Relaxed structures from a DFT study of one Mn atom on free-standing monolayer 1T-HfSe2 with two Se vacancies, one in each face and as close as they can be

They can include metastable forms and reference structures, such as a clean host or a free molecule. Learned potentials proposed many of the starting structures, and made any amorphous part.

A slab (Hf16MnSe30, net moment 5 μB), relaxed in r2SCAN+rVV10:
47
Lattice="15.019 0 0 -7.5095 13.0068 0 0 0 17" pbc="T T F"
Se 0.909 2.646 6.845
Se 4.77 2.756 6.827
Se -0.978 5.943 6.821
Se 10.274 5.934 6.83
Se 2.841 5.971 6.828
Se -2.853 9.192 6.821
Se -4.765 12.475 6.845
Se -0.92 12.485 6.829
Se 8.43 2.701 6.922
Se 12.098 2.711 6.851
Se 6.553 5.953 6.922
Se 8.395 9.125 6.851
Se 0.941 9.217 6.868
Se 4.692 9.302 6.98
Se 2.89 12.423 6.98
Hf 2.975 1.72 8.239
Hf -0.962 8.118 8.345
Hf -1.019 1.896 8.365
Hf 0.94 4.926 8.361
Hf 12.126 4.931 8.417
Hf 10.332 8.039 8.417
Hf 2.773 8.078 8.428
Hf -6.379 11.18 8.366
Hf -2.776 11.361 8.361
Hf 0.871 11.373 8.428
Hf 6.623 1.616 8.497
Hf 10.305 1.627 8.482
Hf 4.709 4.931 8.497
Hf 8.429 4.869 8.517
Hf 6.559 8.114 8.482
Hf 4.438 11.236 8.739
Se 4.593 0.539 9.924
Se 2.761 3.711 9.924
Se 8.421 0.517 10.049
Se 12.26 0.573 10.014
Se -0.921 3.818 10.002
Se 10.338 3.796 10.034
Se 0.896 7.022 9.961
Se 4.657 7.037 10.049
Se -2.797 7.059 9.982
Se 8.455 7.058 10.034
Se -4.665 10.303 10.003
Se -0.983 10.275 9.961
Se 6.625 10.335 10.014
Se 6.557 3.788 10.064
Mn 7.098 12.772 10.055
Se 2.67 10.215 10.179

A slab (Hf16MnSe30, net moment 1 μB), relaxed in r2SCAN+rVV10:
47
Lattice="15.019 0 0 -7.5095 13.0068 0 0 0 17" pbc="T T F"
Se 4.811 2.779 6.822
Mn 0.389 0.227 6.946
Se 0.924 9.207 6.937
Se 0.858 2.663 6.99
Se 8.465 2.718 7.04
Se 12.147 2.688 6.997
Se -0.973 5.936 6.967
Se 10.278 5.935 7.017
Se 2.823 5.958 6.952
Se 6.585 5.973 7.039
Se -2.857 9.198 6.965
Se 8.4 9.177 6.995
Se -4.776 12.422 6.988
Se -0.939 12.476 6.952
Se 4.718 9.283 7.077
Se 2.888 12.454 7.078
Hf 3.045 1.759 8.264
Hf 0.92 4.879 8.521
Hf -0.95 8.125 8.484
Hf 2.771 8.062 8.504
Hf -2.825 11.366 8.519
Hf 0.857 11.378 8.504
Hf 6.612 1.621 8.573
Hf 10.258 1.632 8.64
Hf 13.86 1.812 8.633
Hf 4.708 4.918 8.573
Hf -2.851 4.954 8.582
Hf -4.645 8.063 8.58
Hf 6.541 8.07 8.639
Hf 8.497 11.099 8.63
Hf 8.443 4.876 8.654
Hf 4.503 11.273 8.765
Se 4.592 0.572 10.021
Se 2.79 3.693 10.021
Se 6.541 3.778 10.131
Se -0.916 3.867 10.15
Se 0.928 7.042 10.08
Se -4.621 10.283 10.147
Se -0.949 10.292 10.079
Se 8.4 0.508 10.174
Se 12.246 0.519 10.157
Se 10.333 3.803 10.178
Se 4.64 7.023 10.173
Se -2.795 7.06 10.17
Se 8.458 7.051 10.177
Se 2.709 10.237 10.175
Se 6.572 10.349 10.156

A slab (Hf16MnSe30, net moment 1 μB), relaxed in r2SCAN+rVV10:
47
Lattice="15.019 0 0 -7.5095 13.0068 0 0 0 17" pbc="T T F"
Se -4.691 12.463 6.632
Se 0.844 2.668 6.847
Se 4.783 2.751 6.8
Se 2.817 5.952 6.803
Se -2.834 9.205 6.809
Se 8.446 9.199 6.823
Se -0.909 12.517 6.783
Se 8.487 2.736 6.929
Se -0.984 5.95 6.862
Se 6.562 5.991 6.9
Se 10.297 5.954 6.859
Se 0.927 9.224 6.857
Se 4.669 9.304 6.933
Se 12.216 2.69 6.951
Se 2.862 12.473 6.975
Hf 2.854 1.622 8.158
Hf -6.394 11.359 8.296
Hf -2.803 11.405 8.292
Hf 6.544 1.655 8.433
Hf 0.957 4.912 8.387
Hf -0.983 8.145 8.359
Hf 2.753 8.054 8.398
Hf 6.563 8.151 8.438
Hf 10.291 8.155 8.397
Hf 0.817 11.396 8.404
Hf 10.259 1.646 8.531
Hf -0.998 1.861 8.52
Hf 4.703 4.888 8.453
Hf 8.434 4.909 8.511
Hf 12.133 4.987 8.451
Hf 4.389 11.226 8.676
Se 6.64 10.507 9.813
Se 2.762 3.686 9.887
Se -1.023 10.314 9.943
Se 8.413 0.525 10.03
Se 12.331 0.512 9.953
Se 4.64 0.557 9.959
Se 6.533 3.8 10.036
Se 0.897 7.038 9.957
Se -2.824 7.093 9.998
Se 4.675 7.062 9.989
Se 8.432 7.117 10.016
Se -4.68 10.376 9.999
Se -0.917 3.839 10.06
Se 10.312 3.828 10.052
Se 2.642 10.208 10.127
Mn -5.291 12.875 10.368

A slab (Hf16MnSe30, net moment 1 μB), relaxed in r2SCAN+rVV10:
47
Lattice="15.019 0 0 -7.5095 13.0068 0 0 0 17" pbc="T T F"
Se 0.911 2.649 6.841
Se 12.101 2.712 6.849
Se 4.768 2.756 6.83
Se -0.978 5.944 6.823
Se 10.275 5.934 6.831
Se 2.841 5.97 6.828
Se 8.397 9.125 6.848
Se -2.853 9.192 6.823
Se -4.763 12.475 6.843
Se -0.921 12.485 6.828
Se 8.429 2.702 6.921
Se 6.552 5.952 6.921
Se 0.939 9.216 6.87
Se 4.69 9.299 6.979
Se 2.887 12.422 6.979
Hf 2.97 1.719 8.24
Hf -0.963 8.118 8.346
Hf -1.015 1.898 8.364
Hf 0.94 4.926 8.362
Hf 12.127 4.931 8.418
Hf 10.332 8.039 8.418
Hf 2.772 8.075 8.428
Hf -6.376 11.181 8.363
Hf -2.777 11.361 8.362
Hf 0.868 11.374 8.428
Hf 6.622 1.615 8.498
Hf 10.306 1.628 8.479
Hf 4.708 4.931 8.498
Hf 8.429 4.869 8.515
Hf 6.561 8.114 8.479
Hf 4.434 11.233 8.735
Se 4.592 0.54 9.925
Se 2.762 3.712 9.925
Se 8.422 0.519 10.049
Se 12.264 0.571 10.005
Se -0.919 3.816 10.004
Se 10.338 3.795 10.034
Se 0.895 7.021 9.962
Se 4.658 7.037 10.049
Se -2.797 7.058 9.984
Se 8.454 7.058 10.034
Se -4.666 10.306 10.004
Se -0.984 10.275 9.962
Se 6.624 10.338 10.005
Se 6.557 3.788 10.065
Mn 7.106 12.775 10.057
Se 2.669 10.215 10.177

A slab (Hf16MnSe30, net moment 1 μB), relaxed in r2SCAN+rVV10:
47
Lattice="15.019 0 0 -7.5095 13.0068 0 0 0 17" pbc="T T F"
Se 8.533 2.756 6.715
Se 10.369 6.008 6.74
Se -2.813 9.242 6.7
Se -0.892 12.503 6.705
Se 4.675 2.721 6.773
Se 2.748 6.013 6.841
Se 6.572 6.012 6.757
Se 0.978 9.283 6.776
Se 8.442 9.345 6.83
Se 4.737 9.358 6.848
Se 12.364 2.686 6.933
Se -0.869 5.953 6.876
Se -4.773 12.525 6.858
Se 2.974 12.514 6.888
Hf 6.692 1.685 8.265
Hf 8.454 4.934 8.332
Hf 4.719 4.958 8.327
Hf -4.684 8.141 8.339
Hf 2.862 8.233 8.347
Hf 6.6 8.166 8.343
Hf -0.94 8.26 8.291
Hf -2.734 11.361 8.259
Hf 0.949 11.445 8.303
Hf 10.282 1.685 8.387
Hf -2.858 5.016 8.396
Hf 3.16 1.528 8.471
Hf 0.951 5.289 8.612
Hf -6.404 11.29 8.581
Hf 4.577 11.332 8.614
Hf 13.732 1.835 8.897
Se 0.946 0.741 9.759
Se 2.745 3.768 9.772
Se 8.416 0.588 9.908
Se 6.58 3.827 9.871
Se 10.308 3.876 9.917
Se 4.707 7.054 9.906
Se 8.482 7.057 9.904
Se -2.805 7.158 9.911
Se -0.914 10.374 9.881
Se 4.847 0.517 9.976
Se -4.574 10.306 10.019
Se -0.934 4.019 10.115
Se 0.936 7.299 10.071
Se 6.634 10.119 10.091
Se 2.74 10.322 10.055
Mn 6.532 12.44 10.222
Se 11.959 0.623 10.3
